Relaxed structures: V4Cr

Shear strain was applied to V4Cr between [11-20] and [0001]. The strain is the decrease of the right angle between them, in hundredths of a radian. Indices refer to the conventional cell of the ordered crystal (R-3m). On the cubic axes of the simpler crystal in which V and Cr aren't told apart, [0001] is of the type <111> and [11-20] is of the type <110>. Only the atoms relaxed in the strained cells.

V4Cr (R-3m), relaxed in HSE06 (our DFT code):
{"group": "R-3m", "cell": {"a": 4.103, "c": 12.954}, "sites": [["Cr", "3a", 0, 0, 0], ["V", "6c", 0, 0, 0.1919], ["V", "6c", 0, 0, 0.3948]]}

V4Cr (R-3m), relaxed in LDA (CP2K):
{"group": "R-3m", "cell": {"a": 4.076, "c": 12.658}, "sites": [["Cr", "3a", 0, 0, 0], ["V", "6c", 0, 0, 0.1958], ["V", "6c", 0, 0, 0.3971]]}

V4Cr (R-3m), +0.75% shear strain between [11-20] and [0001], relaxed in r2SCAN (our DFT code):
{"group": "P-1", "cell": {"a": 4.152, "b": 4.152, "c": 4.899, "alpha": 89.81, "beta": 65.14, "gamma": 60.0}, "sites": [["Cr", "1a", 0, 0, 0], ["V", "2i", 0.2068, 0.3967, 0.1896], ["V", "2i", 0.3887, 0.8055, 0.4171]]}

V4Cr (R-3m), +0.75% shear strain between [11-20] and [0001], relaxed in PBEsol (our DFT code):
{"group": "P-1", "cell": {"a": 4.127, "b": 4.127, "c": 4.854, "alpha": 89.81, "beta": 65.05, "gamma": 60.0}, "sites": [["Cr", "1a", 0, 0, 0], ["V", "2i", 0.2056, 0.3973, 0.1914], ["V", "2i", 0.391, 0.8045, 0.4136]]}

V4Cr (R-3m), +0.75% shear strain between [11-20] and [0001], relaxed in HSE06 (our DFT code):
{"group": "P-1", "cell": {"a": 4.105, "b": 4.105, "c": 4.91, "alpha": 89.81, "beta": 65.5, "gamma": 60.0}, "sites": [["Cr", "1a", 0, 0, 0], ["V", "2i", 0.2103, 0.395, 0.1843], ["V", "2i", 0.3843, 0.8076, 0.4244]]}

V4Cr (R-3m), +1.5% shear strain between [11-20] and [0001], relaxed in r2SCAN (our DFT code):
{"group": "P-1", "cell": {"a": 4.152, "b": 4.152, "c": 4.886, "alpha": 89.62, "beta": 65.27, "gamma": 60.0}, "sites": [["Cr", "1a", 0, 0, 0], ["V", "2i", 0.2066, 0.3969, 0.1896], ["V", "2i", 0.3889, 0.8054, 0.4171]]}

V4Cr (R-3m), +1.5% shear strain between [11-20] and [0001], relaxed in PBEsol (our DFT code):
{"group": "P-1", "cell": {"a": 4.127, "b": 4.127, "c": 4.841, "alpha": 65.18, "beta": 89.62, "gamma": 60.0}, "sites": [["Cr", "1a", 0, 0, 0], ["V", "2i", 0.1956, 0.6089, 0.5864], ["V", "2i", 0.3974, 0.2055, 0.1914]]}

V4Cr (R-3m), +1.5% shear strain between [11-20] and [0001], relaxed in HSE06 (our DFT code):
{"group": "P-1", "cell": {"a": 4.105, "b": 4.105, "c": 4.897, "alpha": 89.62, "beta": 65.64, "gamma": 60.0}, "sites": [["Cr", "1a", 0, 0, 0], ["V", "2i", 0.2101, 0.3952, 0.1843], ["V", "2i", 0.3848, 0.8071, 0.4243]]}

V4Cr (R-3m), +2.25% shear strain between [11-20] and [0001], relaxed in r2SCAN (our DFT code):
{"group": "P-1", "cell": {"a": 4.152, "b": 4.152, "c": 4.872, "alpha": 89.43, "beta": 65.41, "gamma": 60.0}, "sites": [["Cr", "1a", 0, 0, 0], ["V", "2i", 0.2064, 0.397, 0.1897], ["V", "2i", 0.3891, 0.8052, 0.417]]}

V4Cr (R-3m), +2.25% shear strain between [11-20] and [0001], relaxed in PBEsol (our DFT code):
{"group": "P-1", "cell": {"a": 4.127, "b": 4.127, "c": 4.827, "alpha": 89.43, "beta": 65.32, "gamma": 60.0}, "sites": [["Cr", "1a", 0, 0, 0], ["V", "2i", 0.2053, 0.3976, 0.1914], ["V", "2i", 0.3912, 0.8043, 0.4136]]}

V4Cr (R-3m), +2.25% shear strain between [11-20] and [0001], relaxed in HSE06 (our DFT code):
{"group": "P-1", "cell": {"a": 4.105, "b": 4.105, "c": 4.883, "alpha": 65.77, "beta": 89.43, "gamma": 60.0}, "sites": [["Cr", "1a", 0, 0, 0], ["V", "2i", 0.1935, 0.6146, 0.5759], ["V", "2i", 0.3954, 0.2099, 0.1844]]}

V4Cr (R-3m), +2.25% shear strain between [11-20] and [0001], relaxed in LDA (CP2K):
{"group": "P-1", "cell": {"a": 4.075, "b": 4.075, "c": 4.793, "alpha": 89.43, "beta": 65.47, "gamma": 60.0}, "sites": [["Cr", "1a", 0, 0, 0], ["V", "2i", 0.2054, 0.3975, 0.1914], ["V", "2i", 0.3918, 0.804, 0.4126]]}
